Relaxed point defects in BaSr2AlO4F (I4/mcm)

Each is one defect in a periodic cell, named by the atoms that it adds and removes. Nearby atoms may have rearranged, and its site needn't be the most stable one. Unless it was free, the lattice is the bulk crystal's, which may come from another functional.

O in place of one Sr atom (Al8Ba8F8O33Sr15, charge +1, atomic moments summing to 0.9 μB), loosely relaxed in r2SCAN:
72
Lattice="-6.9011 -6.9011 0 6.9011 -6.9011 0 0 0 11.2063" pbc="T T T"
Sr 4.536 -8.137 0.01
Sr 2.211 -5.815 0.01
Sr -1.166 -4.616 0.022
Sr 1.16 -2.286 0.031
Sr -2.272 -8.042 0.101
Sr -4.596 -5.72 0.101
Sr -1.184 -11.533 0.15
O 0.857 -11.494 1.722
O -1.146 -9.49 1.724
O -4.407 -7.852 1.682
O 2.553 -7.792 1.71
O -2.512 -5.959 1.661
O 4.393 -5.954 1.68
O 0.951 -4.411 1.652
O -0.964 -2.497 1.653
Ba 3.38 -10.324 2.725
Ba 0.023 -6.97 2.722
Al -0.032 -10.38 2.755
Al -3.448 -6.895 2.842
Al -0.02 -3.469 2.808
Ba 3.398 -3.43 2.822
Ba 0.017 -0.052 2.817
Al 3.477 -6.871 2.88
O 0.961 -9.39 3.874
O -0.936 -11.284 4.016
O -2.503 -7.837 4.006
O 4.426 -7.839 4.004
O -4.391 -5.952 4.007
O 2.509 -5.924 4.005
O -0.97 -4.421 3.965
O 0.94 -2.51 3.975
Sr 1.202 -11.537 5.521
Sr -1.191 -9.148 5.521
F -3.454 -10.322 5.622
F 3.443 -10.339 5.603
Sr -4.617 -8.065 5.621
Sr 2.311 -8.039 5.564
F -6.874 -6.902 5.621
F 0.01 -6.907 5.608
Sr -2.271 -5.718 5.608
Sr 4.623 -5.726 5.58
Sr 1.149 -4.612 5.574
Sr -1.166 -2.3 5.574
O -0.978 -11.325 7.233
O 0.984 -9.368 7.154
O 4.458 -7.818 7.215
O 2.533 -5.891 7.216
O -0.962 -4.404 7.258
O 0.954 -2.491 7.271
O -2.469 -7.897 7.361
O -4.452 -5.912 7.368
Al 0.02 -10.33 8.17
Al 3.511 -6.839 8.344
Al -0.01 -3.457 8.411
Ba 3.33 -3.46 8.41
Ba -0.01 -0.117 8.413
Ba 3.519 -10.276 8.45
Al -3.443 -6.891 8.475
Ba 0.074 -6.829 8.454
O 2.58 -7.77 9.495
O 4.444 -5.909 9.545
O 0.896 -11.076 9.602
O -0.734 -9.449 9.594
O -4.405 -7.852 9.624
O -2.483 -5.938 9.61
O 0.96 -4.407 9.553
O -0.96 -2.488 9.555
O 0.468 -9.87 10.363
F -0.011 -13.79 11.171
F -3.441 -10.359 11.171
F -0.066 -6.85 11.192
F -3.4 -3.515 11.191

O in place of one Al atom (Al7Ba8F8O33Sr16, charge +1), loosely relaxed in r2SCAN:
72
Lattice="-6.9011 -6.9011 0 6.9011 -6.9011 0 0 0 11.2063" pbc="T T T"
Sr 4.614 -8.064 0.018
Sr 2.289 -5.739 0.018
Sr -1.143 -11.498 0.061
Sr 1.147 -9.208 0.061
O 1.039 -11.386 1.413
O -1.033 -9.321 1.42
O -4.406 -7.86 1.63
O -2.491 -5.944 1.63
O 0.957 -4.409 1.645
O -0.959 -2.491 1.643
O 2.48 -7.874 1.719
O 4.423 -5.93 1.719
Ba -3.438 -10.301 2.755
Ba -6.85 -6.885 2.754
Al -3.45 -6.901 2.783
Ba -0.049 -6.913 2.757
Al 3.451 -6.901 2.847
Ba -3.467 -3.503 2.754
Al -0.002 -3.449 2.794
O -0.001 -10.345 3.196
O -2.492 -7.859 3.946
O -4.41 -5.942 3.944
O -0.958 -4.408 3.949
O 0.956 -2.491 3.948
O -0.814 -11.15 4.02
O 0.803 -9.532 4.029
O 4.4 -7.848 4.011
O 2.498 -5.951 4.008
F -0.019 -13.763 5.565
F -3.415 -10.37 5.567
F 3.413 -10.333 5.565
Sr -4.627 -8.076 5.586
F 0.018 -6.936 5.569
Sr -2.275 -5.724 5.588
Sr 1.158 -4.609 5.584
Sr -1.16 -2.291 5.581
Sr 1.22 -11.57 5.697
Sr -1.22 -9.132 5.7
Sr 2.318 -8.032 5.668
Sr 4.581 -5.769 5.668
O -0.951 -11.303 7.209
O 0.953 -9.401 7.212
O -2.501 -7.852 7.242
O 4.395 -7.844 7.245
O -4.396 -5.952 7.235
O 2.508 -5.957 7.245
O -0.957 -4.407 7.23
O 0.955 -2.494 7.229
Al 0 -10.352 8.386
Ba 3.469 -10.33 8.42
Al -3.45 -6.902 8.388
Ba 0.022 -6.883 8.422
Al 3.451 -6.901 8.436
Ba 6.88 -6.919 8.42
Al 0 -3.451 8.389
Ba 3.433 -3.472 8.421
O 0.959 -11.314 9.523
O -0.96 -9.392 9.525
O -4.412 -7.857 9.537
O -2.489 -5.945 9.538
O 0.957 -4.407 9.549
O -0.956 -2.495 9.55
O 2.494 -7.858 9.58
O 4.409 -5.944 9.579
Sr -2.315 -8.033 11.132
Sr -4.583 -5.772 11.128
F 0.003 -6.876 11.19
Sr -1.155 -4.606 11.195
F 3.425 -3.452 11.188
F -3.424 -3.449 11.187
Sr 1.156 -2.295 11.195
F -0.003 -0.027 11.188

O in place of one Al atom (Al7Ba8F8O33Sr16, charge -1), loosely relaxed in r2SCAN:
72
Lattice="-6.9011 -6.9011 0 6.9011 -6.9011 0 0 0 11.2063" pbc="T T T"
Sr 4.602 -8.061 0.038
Sr 2.287 -5.741 0.027
Sr -1.101 -11.439 0.129
Sr 1.086 -9.258 0.122
O -1.114 -9.236 1.344
O 1.102 -11.459 1.392
O -4.416 -7.863 1.629
O -2.496 -5.944 1.63
O 0.951 -4.405 1.62
O -0.956 -2.498 1.615
O 2.469 -7.865 1.72
O 4.408 -5.926 1.718
Ba 0.078 -13.625 2.733
Ba 3.263 -10.441 2.722
Ba -3.307 -10.264 2.725
Ba -0.097 -7.06 2.724
Al -3.459 -6.901 2.771
Al -0.007 -3.451 2.779
Al 3.443 -6.898 2.855
O -0.278 -10.103 3.498
O -0.955 -4.414 3.944
O 0.958 -2.502 3.942
O -2.515 -7.845 3.956
O 4.383 -7.841 4.023
O 2.493 -5.953 4.015
O -4.409 -5.95 3.951
O -0.803 -11.286 4.214
O 0.909 -9.55 4.206
Sr 1.149 -4.609 5.544
Sr -1.167 -2.292 5.535
F -3.438 -10.363 5.574
F 3.43 -10.343 5.587
Sr -4.633 -8.082 5.574
F 0.003 -6.923 5.575
F 6.886 -6.893 5.591
Sr -2.275 -5.728 5.57
Sr 1.204 -11.567 5.71
Sr -1.195 -9.166 5.679
Sr 2.303 -8.038 5.656
Sr 4.582 -5.766 5.657
O -0.967 -11.316 7.244
O 0.957 -9.394 7.241
O -2.498 -7.859 7.207
O -4.395 -5.96 7.215
O 2.5 -5.959 7.248
O -0.961 -4.407 7.214
O 0.949 -2.504 7.213
O 4.392 -7.854 7.255
Al -0.005 -10.353 8.394
Ba 3.449 -10.331 8.418
Al -3.448 -6.912 8.356
Ba 0.013 -6.904 8.408
Al 3.445 -6.905 8.439
Ba 6.875 -6.909 8.409
Al -0.008 -3.453 8.374
Ba 3.448 -3.471 8.413
O 0.965 -11.324 9.493
O -0.975 -9.38 9.489
O -4.426 -7.878 9.482
O -2.48 -5.934 9.481
O 0.951 -4.409 9.533
O -0.963 -2.495 9.536
O 2.484 -7.86 9.583
O 4.403 -5.945 9.582
Sr -2.332 -8.025 11.083
Sr -4.588 -5.766 11.087
F 0.01 -6.843 11.156
Sr -1.165 -4.605 11.205
F 3.388 -3.465 11.158
F -3.404 -3.434 11.156
Sr 1.148 -2.296 11.202
F -0.022 -0.051 11.157

O in place of one Al atom (Al7Ba8F8O33Sr16, charge -3), loosely relaxed in r2SCAN:
72
Lattice="-6.9011 -6.9011 0 6.9011 -6.9011 0 0 0 11.2063" pbc="T T T"
Sr 1.105 -9.239 0.039
Sr 4.614 -8.044 0.033
Sr 2.3 -5.721 0.008
Sr -1.157 -4.595 0.042
Sr -1.099 -11.406 0.224
O -1.018 -9.197 1.32
O 1.1 -11.447 1.354
O -4.419 -7.801 1.597
O 4.367 -5.972 1.588
O -2.485 -5.934 1.585
O 0.954 -4.35 1.589
O -0.945 -2.468 1.596
O 2.494 -7.864 1.659
Ba 0.082 -13.651 2.74
Ba -3.531 -10.22 2.66
Al -3.426 -6.863 2.747
Ba 3.036 -10.349 2.776
Ba 0.011 -7.256 2.778
Al 3.452 -6.876 2.816
Al -0.03 -3.439 2.769
O -1.646 -11.113 3.82
O -2.509 -7.852 3.913
O 0.957 -2.476 3.917
O 4.442 -7.772 3.984
O 2.46 -5.954 3.959
O -4.359 -5.935 3.951
O -0.932 -4.38 3.966
O 1.097 -9.275 4.237
O -0.49 -11.749 4.381
Sr -1.071 -9.294 5.424
Sr -2.225 -5.739 5.538
Sr 1.162 -4.608 5.542
Sr -1.138 -2.259 5.535
Sr -4.584 -8.063 5.587
F 0.002 -6.868 5.628
Sr 4.611 -5.736 5.623
F -3.337 -3.428 5.646
Sr 1.327 -11.424 5.687
Sr 2.339 -8 5.669
F 3.369 -3.427 5.671
F 0.087 -0.099 5.716
O -2.447 -7.866 7.183
O -4.322 -5.927 7.212
O -0.931 -4.401 7.227
O 0.97 -2.496 7.224
O -0.956 -11.27 7.261
O 1.028 -9.376 7.304
O 4.439 -7.833 7.295
O 2.501 -5.918 7.29
Al -3.39 -6.904 8.337
Ba -0.006 -13.752 8.396
Ba -3.403 -10.348 8.388
Al 0.011 -10.324 8.397
Ba 0.03 -6.912 8.369
Al 3.473 -6.869 8.439
Ba -3.408 -3.418 8.413
Al 0.021 -3.443 8.379
O 0.979 -11.307 9.493
O -0.945 -9.342 9.5
O -4.389 -7.852 9.465
O -2.433 -5.935 9.481
O -0.939 -2.482 9.535
O 2.524 -7.83 9.589
O 4.427 -5.906 9.578
O 0.97 -4.382 9.551
Sr -2.299 -7.999 11.109
F 0.044 -6.82 11.128
Sr -4.564 -5.747 11.079
F -3.397 -3.423 11.137
F 3.399 -3.418 11.135
F 0.001 -0.035 11.137
Sr 1.145 -2.27 11.168

O in place of one Al atom (Al7Ba8F8O33Sr16, charge -2, atomic moments summing to 0.9 μB), loosely relaxed in r2SCAN:
72
Lattice="-6.9011 -6.9011 0 6.9011 -6.9011 0 0 0 11.2063" pbc="T T T"
Sr 4.616 -8.05 0.04
Sr 2.292 -5.727 0.044
Sr -1.163 -4.604 0.034
Sr 1.107 -9.24 0.065
Sr -1.061 -11.421 0.206
O 1.165 -11.41 1.312
O -1.083 -9.206 1.35
O -4.409 -7.855 1.614
O -2.489 -5.952 1.6
O 0.971 -4.374 1.616
O -0.925 -2.473 1.613
O 2.504 -7.839 1.683
O 4.427 -5.926 1.706
Ba -3.329 -10.283 2.745
Ba -6.816 -6.837 2.723
Ba 3.112 -10.381 2.757
Ba -0.026 -7.209 2.756
Al -3.438 -6.894 2.752
Al -0.004 -3.45 2.783
Al 3.459 -6.883 2.856
O -0.204 -11.126 3.384
O -2.504 -7.865 3.929
O -4.397 -5.965 3.935
O 0.963 -2.482 3.937
O 4.404 -7.833 4.013
O 2.513 -5.933 4.015
O -0.951 -4.381 3.963
O 0.993 -9.31 4.242
O -1.264 -11.275 4.284
Sr -2.283 -5.708 5.541
Sr 1.148 -4.603 5.544
Sr -1.168 -2.287 5.541
F -0.02 -13.776 5.562
Sr 1.127 -11.476 5.556
Sr -1.147 -9.152 5.615
Sr -4.626 -8.055 5.577
F -0.015 -6.856 5.63
F -3.442 -3.451 5.625
F 3.415 -3.435 5.644
Sr 2.294 -8.039 5.671
Sr 4.518 -5.818 5.739
O -2.494 -7.829 7.187
O -4.415 -5.932 7.181
O -0.958 -4.392 7.226
O 0.932 -2.473 7.212
O -0.966 -11.309 7.253
O 0.955 -9.369 7.273
O 4.403 -7.85 7.303
O 2.483 -5.939 7.312
Al -3.455 -6.881 8.328
Ba -0.012 -13.775 8.397
Ba -3.437 -10.346 8.415
Al -0.003 -10.348 8.393
Ba 3.439 -10.334 8.399
Ba -0.002 -6.889 8.406
Al -0.005 -3.432 8.381
Al 3.445 -6.897 8.473
O 0.977 -11.314 9.488
O -0.976 -9.38 9.495
O -4.423 -7.858 9.459
O -2.486 -5.911 9.465
O 0.959 -4.38 9.543
O 2.49 -7.852 9.609
O 4.408 -5.93 9.604
O -0.951 -2.482 9.551
Sr -2.319 -8.013 11.078
F 0.022 -6.829 11.144
Sr -4.559 -5.766 11.079
F -3.379 -3.417 11.144
F 3.407 -3.448 11.166
Sr 1.157 -2.292 11.192
F 0.002 -0.041 11.153

Ba in place of one F atom (Al8Ba9F7O32Sr16, charge +1, atomic moments summing to 1.2 μB), loosely relaxed in r2SCAN:
72
Lattice="-6.9011 -6.9011 0 6.9011 -6.9011 0 0 0 11.2063" pbc="T T T"
Sr -1.134 -4.658 0.001
F -3.492 -3.547 0.022
F -3.499 -10.274 0.057
Sr -4.521 -5.686 0.112
Sr 1.184 -2.414 0.103
Sr -1.291 -11.14 0.195
Sr 4.342 -8.334 0.214
O 4.449 -6.051 1.569
O 0.982 -11.158 1.677
O -0.957 -9.276 1.691
O -4.349 -7.873 1.659
O 2.434 -7.862 1.686
O -2.446 -5.963 1.664
O 0.966 -4.446 1.658
O -1.055 -2.666 1.692
Ba -6.883 -6.895 2.677
Al 0.002 -10.257 2.842
Al -3.397 -6.918 2.816
Ba 0.016 -6.894 2.832
Al 3.446 -6.909 2.804
Al -0.015 -3.531 2.827
Ba -3.465 -3.503 2.876
Ba 3.416 -3.446 2.857
O -0.992 -11.244 3.925
O 4.372 -7.887 3.948
O -4.357 -5.943 3.948
O 2.538 -5.906 3.949
O 0.967 -2.55 3.936
O 0.945 -9.36 4.041
O -2.491 -7.885 4.002
O -0.936 -4.459 4.026
F -0.001 -13.796 5.223
Sr 1.195 -11.443 5.523
Sr -4.523 -8.129 5.467
Sr 4.59 -5.716 5.546
Sr -1.198 -2.351 5.516
F 3.455 -10.34 5.612
Sr 1.162 -4.641 5.643
F 3.459 -3.465 5.613
Sr -1.153 -9.194 5.665
Sr 2.299 -8.05 5.654
F 0.005 -6.917 5.651
Sr -2.275 -5.757 5.654
O -0.913 -11.348 7.204
O 4.471 -7.814 7.233
O 2.507 -5.981 7.247
O -4.337 -5.879 7.2
O 0.97 -2.574 7.197
O 0.969 -9.436 7.305
O -2.55 -7.879 7.286
O -0.988 -4.392 7.294
Ba -6.663 -7.01 7.621
Al -0.008 -10.42 8.436
Al -3.488 -6.879 8.421
Ba 0.01 -6.919 8.416
Al 3.506 -6.877 8.424
Ba 3.423 -3.458 8.397
Ba -3.441 -3.441 8.397
Al -0.007 -3.444 8.433
O -0.977 -9.413 9.57
O 2.571 -7.883 9.58
O -4.571 -7.746 9.566
O -2.51 -5.975 9.593
O 4.253 -5.765 9.614
O 0.964 -4.407 9.57
O 0.918 -11.327 9.67
O -0.933 -2.505 9.652
Ba 6.493 -6.766 10.337
Sr 1.136 -9.172 11.189
Sr -2.31 -7.987 11.2
F 0.009 -6.914 11.185
Sr 2.293 -5.755 11.19

Ba in place of one F atom (Al8Ba9F7O32Sr16, charge +3), relaxed in r2SCAN:
72
Lattice="-6.9011 -6.9011 0 6.9011 -6.9011 0 0 0 11.2063" pbc="T T T"
Sr -1.318 -11.204 0.014
Sr 4.297 -8.219 0.015
Sr -4.299 -5.582 0.014
Sr 1.32 -2.611 0.015
O 0.775 -11.472 1.549
O -4.572 -7.678 1.547
O 4.567 -6.128 1.549
O -0.774 -2.332 1.547
O -0.945 -9.366 1.635
O 2.461 -7.846 1.636
O -2.464 -5.961 1.636
O 0.94 -4.442 1.636
Al -0.028 -10.401 2.777
Al -3.5 -6.877 2.777
Ba -0.003 -6.903 2.815
Al 3.496 -6.929 2.779
Al 0.024 -3.405 2.777
Ba -3.452 -3.453 2.872
Ba 3.449 -3.453 2.873
Ba -0.003 -0.001 3.068
O 0.989 -9.473 3.911
O -2.572 -7.894 3.911
O 2.568 -5.911 3.912
O -0.995 -4.331 3.911
O -1.012 -11.294 3.955
O 4.389 -7.913 3.955
O -4.393 -5.894 3.954
O 1.009 -2.513 3.955
Sr 1.169 -11.463 5.591
Sr -1.178 -9.192 5.604
Sr -4.562 -8.073 5.591
Sr 2.287 -8.08 5.604
F -0.003 -6.903 5.608
Sr -2.292 -5.727 5.605
Sr 4.558 -5.734 5.591
Sr 1.175 -4.613 5.605
F -3.452 -3.453 5.599
F 3.449 -3.453 5.599
Sr -1.172 -2.343 5.591
F -0.002 -0.002 5.564
O -1.011 -11.3 7.236
O 4.396 -7.913 7.237
O -4.399 -5.893 7.237
O 1.008 -2.506 7.237
O 0.991 -9.483 7.3
O -2.583 -7.896 7.301
O 2.577 -5.912 7.299
O -0.994 -4.323 7.3
Ba 6.899 -6.902 8.047
Ba -3.452 -3.453 8.328
Ba 3.45 -3.453 8.328
Al -0.031 -10.416 8.426
Al -3.516 -6.873 8.426
Ba -0.003 -6.904 8.392
Al 3.511 -6.933 8.426
Al 0.028 -3.39 8.426
O -0.943 -9.379 9.569
O 2.474 -7.845 9.569
O -2.478 -5.962 9.569
O 0.94 -4.429 9.568
O 0.76 -11.5 9.652
O -4.602 -7.661 9.653
O 4.596 -6.143 9.652
O -0.759 -2.304 9.654
Ba 0.003 -0.007 11.134
Sr 1.096 -9.18 11.202
Sr -2.277 -8.001 11.202
F -0.002 -6.904 11.2
Sr 2.274 -5.807 11.201
Sr -1.099 -4.628 11.201
F -3.449 -3.451 11.196
F 3.452 -3.454 11.195

Ba in place of one F atom (Al8Ba9F7O32Sr16, charge -1), loosely relaxed in r2SCAN:
72
Lattice="-6.9011 -6.9011 0 6.9011 -6.9011 0 0 0 11.2063" pbc="T T T"
Sr 1.14 -9.178 0.012
Sr -2.277 -8.04 0.012
Sr 2.274 -5.764 0.014
Sr -1.142 -4.628 0.013
Sr -1.278 -11.295 0.087
F 3.448 -10.351 0.088
Sr 4.392 -8.177 0.091
Sr -4.391 -5.628 0.09
F 3.447 -3.449 0.089
Sr 1.272 -2.5 0.093
O 1.042 -11.166 1.708
O -0.939 -9.328 1.674
O -4.261 -7.948 1.712
O 2.422 -7.844 1.675
O -2.425 -5.965 1.677
O 4.26 -5.865 1.71
O 0.94 -4.476 1.674
O -1.039 -2.642 1.711
Ba 6.898 -6.902 2.398
Al 0.016 -10.276 2.839
Al -3.374 -6.919 2.841
Al 3.368 -6.889 2.839
Al -0.014 -3.532 2.841
Ba 3.449 -10.352 2.866
Ba 0 -6.903 2.851
Ba 3.456 -3.455 2.869
O -0.99 -11.203 3.961
O 0.956 -9.356 4.031
O -2.452 -7.86 4.032
O 4.295 -7.895 3.961
O 2.445 -5.952 4.031
O -4.303 -5.916 3.963
O -0.953 -4.457 4.031
O 0.989 -2.604 3.965
F 6.895 -6.903 5.096
Sr 1.189 -11.499 5.502
Sr -4.596 -8.092 5.5
Sr 4.594 -5.712 5.496
Sr -1.195 -2.307 5.494
F -3.453 -3.453 5.628
F 3.45 -3.452 5.628
Sr -1.147 -9.191 5.671
Sr 2.283 -8.046 5.673
F -0.004 -6.906 5.669
Sr -2.289 -5.757 5.669
Sr 1.145 -4.62 5.669
O -0.95 -11.273 7.219
O 4.362 -7.853 7.219
O -4.37 -5.951 7.222
O 0.953 -2.542 7.221
O 0.959 -9.412 7.272
O -2.509 -7.864 7.269
O 2.505 -5.94 7.271
O -0.962 -4.397 7.267
Ba -0.007 -0.012 7.638
Al 0.02 -10.379 8.441
Al -3.473 -6.924 8.439
Ba -0.002 -6.903 8.427
Al 3.472 -6.878 8.441
Ba -3.451 -3.451 8.414
Ba 3.449 -3.45 8.413
Al -0.025 -3.432 8.441
O -0.975 -9.401 9.56
O 2.498 -7.875 9.562
O -2.497 -5.928 9.559
O 0.972 -4.403 9.564
O 1.054 -11.161 9.672
O -4.257 -7.954 9.67
O 4.251 -5.837 9.667
O -1.063 -2.651 9.666
Ba -0.002 -0.005 10.402
F -0.002 -6.903 11.192

Ba in place of one F atom (Al8Ba9F7O32Sr16, charge -3), loosely relaxed in r2SCAN:
72
Lattice="-6.9011 -6.9011 0 6.9011 -6.9011 0 0 0 11.2063" pbc="T T T"
O 1.199 -11.024 1.727
O -0.944 -9.368 1.668
O -4.113 -8.117 1.724
O 2.468 -7.848 1.667
O -2.473 -5.959 1.667
O 4.116 -5.697 1.727
O 0.944 -4.43 1.667
O -1.214 -2.787 1.726
Ba -3.446 -10.354 2.85
Ba 3.448 -10.352 2.85
Al 0.047 -10.288 2.817
Al -3.39 -6.956 2.813
Ba 0 -6.9 2.806
Al 3.387 -6.855 2.816
Al -0.051 -3.51 2.813
Ba 0.004 -13.796 2.916
O -0.905 -11.27 3.972
O 0.916 -9.32 4.028
O -2.421 -7.822 4.027
O 4.372 -7.803 3.971
O -4.375 -6.007 3.97
O 2.416 -5.989 4.028
O -0.914 -4.484 4.026
O 0.897 -2.525 3.969
Sr 1.181 -11.516 5.601
Sr -1.129 -9.183 5.602
Sr -4.614 -8.085 5.6
Sr 2.28 -8.028 5.601
F -0.001 -6.904 5.598
F 6.898 -6.902 5.603
Sr -2.282 -5.778 5.596
Sr 4.611 -5.721 5.598
Sr 1.123 -4.623 5.596
F -3.453 -3.454 5.598
F 3.448 -3.453 5.598
Sr -1.184 -2.289 5.596
O -0.9 -11.281 7.228
O 0.913 -9.323 7.17
O -2.42 -7.816 7.168
O 4.369 -7.801 7.226
O -4.378 -6.002 7.228
O 2.419 -5.983 7.171
O -0.919 -4.486 7.169
O 0.902 -2.535 7.224
Ba -3.455 -3.455 8.348
Ba 3.448 -3.454 8.347
Ba -0.01 -0.016 8.296
Al 0.047 -10.294 8.382
Al -3.391 -6.952 8.381
Ba -0.002 -6.901 8.387
Al 3.386 -6.853 8.383
Al -0.051 -3.515 8.38
O 1.201 -11.022 9.474
O -0.945 -9.371 9.528
O -4.117 -8.112 9.469
O 2.466 -7.847 9.531
O -2.473 -5.958 9.53
O 4.117 -5.697 9.472
O 0.94 -4.435 9.531
O -1.208 -2.78 9.464
Sr -1.331 -11.428 11.204
F 3.447 -10.354 11.198
Sr 1.138 -9.184 11.202
Sr 4.516 -8.237 11.202
Sr -2.281 -8.047 11.2
F -0.002 -6.902 11.201
Sr 2.279 -5.761 11.202
Sr -4.523 -5.569 11.202
Sr -1.142 -4.619 11.202
F 3.456 -3.457 11.198
Sr 1.345 -2.387 11.198
Ba 0.002 -0.007 11.204

Ba in place of one F atom (Al8Ba9F7O32Sr16, charge +2, atomic moments summing to 0.7 μB), relaxed in r2SCAN:
72
Lattice="-6.9011 -6.9011 0 6.9011 -6.9011 0 0 0 11.2063" pbc="T T T"
O 0.826 -11.427 1.574
O -4.526 -7.73 1.574
O 4.524 -6.078 1.574
O -0.827 -2.379 1.573
O -0.944 -9.359 1.655
O 2.454 -7.845 1.653
O -2.458 -5.962 1.653
O 0.941 -4.448 1.655
Al -0.014 -10.391 2.785
Al -3.49 -6.89 2.784
Ba -0.002 -6.903 2.803
Al 3.487 -6.916 2.784
Al 0.012 -3.414 2.785
Ba -3.452 -3.453 2.859
Ba 3.449 -3.453 2.86
Ba -0.002 -0.002 3.084
O 0.986 -9.463 3.933
O -2.562 -7.89 3.932
O 2.559 -5.916 3.932
O -0.99 -4.342 3.932
O -0.992 -11.3 3.963
O 4.395 -7.893 3.963
O -4.399 -5.913 3.963
O 0.989 -2.507 3.963
Sr 1.173 -11.467 5.6
Sr -1.171 -9.19 5.6
Sr -4.566 -8.079 5.599
Sr 2.285 -8.072 5.6
F -0.002 -6.903 5.598
Sr -2.288 -5.734 5.601
Sr 4.563 -5.728 5.599
Sr 1.168 -4.616 5.6
F -3.453 -3.453 5.596
F 3.449 -3.453 5.596
Sr -1.177 -2.34 5.599
F -0.002 -0.002 5.596
O -0.992 -11.3 7.234
O 4.395 -7.894 7.234
O -4.398 -5.913 7.234
O 0.989 -2.507 7.234
O 0.988 -9.465 7.266
O -2.564 -7.892 7.267
O 2.559 -5.916 7.266
O -0.99 -4.343 7.266
Ba -0.001 -0.003 8.11
Ba -3.453 -3.453 8.333
Ba 3.449 -3.453 8.333
Al -0.014 -10.392 8.413
Al -3.491 -6.89 8.413
Ba -0.002 -6.904 8.39
Al 3.487 -6.916 8.413
Al 0.011 -3.415 8.412
O -0.942 -9.359 9.544
O 2.454 -7.844 9.545
O -2.458 -5.963 9.545
O 0.939 -4.448 9.544
O 0.823 -11.429 9.624
O -4.53 -7.726 9.625
O 4.525 -6.079 9.624
O -0.826 -2.377 9.624
Sr -1.304 -11.196 11.203
Sr 1.109 -9.194 11.203
Sr 4.292 -8.207 11.203
Sr -2.293 -8.013 11.203
F -0.001 -6.904 11.202
Sr 2.29 -5.794 11.203
Sr -4.295 -5.6 11.203
Sr -1.111 -4.613 11.203
F -3.452 -3.453 11.197
F 3.449 -3.454 11.197
Sr 1.301 -2.61 11.202
Ba 0 -0.003 11.204

Ba in place of one F atom (Al8Ba9F7O32Sr16, charge -2, atomic moments summing to 0.6 μB), loosely relaxed in r2SCAN:
72
Lattice="-6.9011 -6.9011 0 6.9011 -6.9011 0 0 0 11.2063" pbc="T T T"
Sr 1.143 -9.175 0.009
Sr -2.275 -8.047 0.009
Sr 2.269 -5.76 0.01
Sr -1.145 -4.629 0.009
Sr -1.284 -11.299 0.073
Sr 4.401 -8.182 0.075
Sr -4.401 -5.616 0.077
F 3.448 -3.454 0.097
F -3.448 -3.448 0.098
Sr 1.281 -2.506 0.076
O 1.06 -11.149 1.715
O -0.927 -9.318 1.683
O -4.248 -7.966 1.715
O 2.412 -7.829 1.681
O -2.417 -5.98 1.681
O 4.247 -5.849 1.715
O 0.926 -4.488 1.684
O -1.053 -2.652 1.715
Ba -6.9 -6.9 2.413
Al 0.022 -10.276 2.838
Al -3.376 -6.926 2.837
Ba -0.003 -6.902 2.841
Al 3.371 -6.884 2.838
Al -0.019 -3.529 2.84
Ba 3.453 -3.454 2.856
Ba -3.449 -3.448 2.858
O -0.981 -11.212 3.96
O 0.956 -9.36 4.037
O -2.46 -7.861 4.037
O 4.306 -7.885 3.962
O 2.452 -5.951 4.036
O -4.314 -5.926 3.96
O -0.954 -4.448 4.036
O 0.98 -2.592 3.964
F 6.895 -6.904 5.162
Sr 1.187 -11.502 5.522
Sr -4.6 -8.092 5.523
Sr 4.597 -5.714 5.517
Sr -1.191 -2.305 5.519
F -3.453 -3.454 5.619
F 3.451 -3.453 5.617
Sr -1.144 -9.188 5.67
Sr 2.281 -8.043 5.67
F -0.004 -6.905 5.65
Sr -2.287 -5.761 5.667
Sr 1.14 -4.619 5.666
O -0.938 -11.269 7.206
O 4.352 -7.844 7.209
O -4.368 -5.965 7.21
O 0.944 -2.547 7.211
O 0.944 -9.395 7.25
O -2.495 -7.849 7.251
O 2.489 -5.955 7.251
O -0.947 -4.413 7.25
Ba -0.015 -0.014 7.734
Al 0.039 -10.382 8.438
Al -3.479 -6.942 8.439
Ba -0.004 -6.903 8.421
Al 3.469 -6.863 8.439
Ba 3.447 -3.454 8.403
Ba -3.45 -3.45 8.406
Al -0.038 -3.431 8.437
O 1.143 -11.086 9.641
O -0.959 -9.401 9.55
O -4.188 -8.043 9.641
O 2.49 -7.858 9.556
O -2.498 -5.946 9.554
O 4.183 -5.763 9.639
O 0.953 -4.411 9.554
O -1.135 -2.711 9.637
Ba -6.893 -6.892 10.519
F -0.004 -6.903 11.187
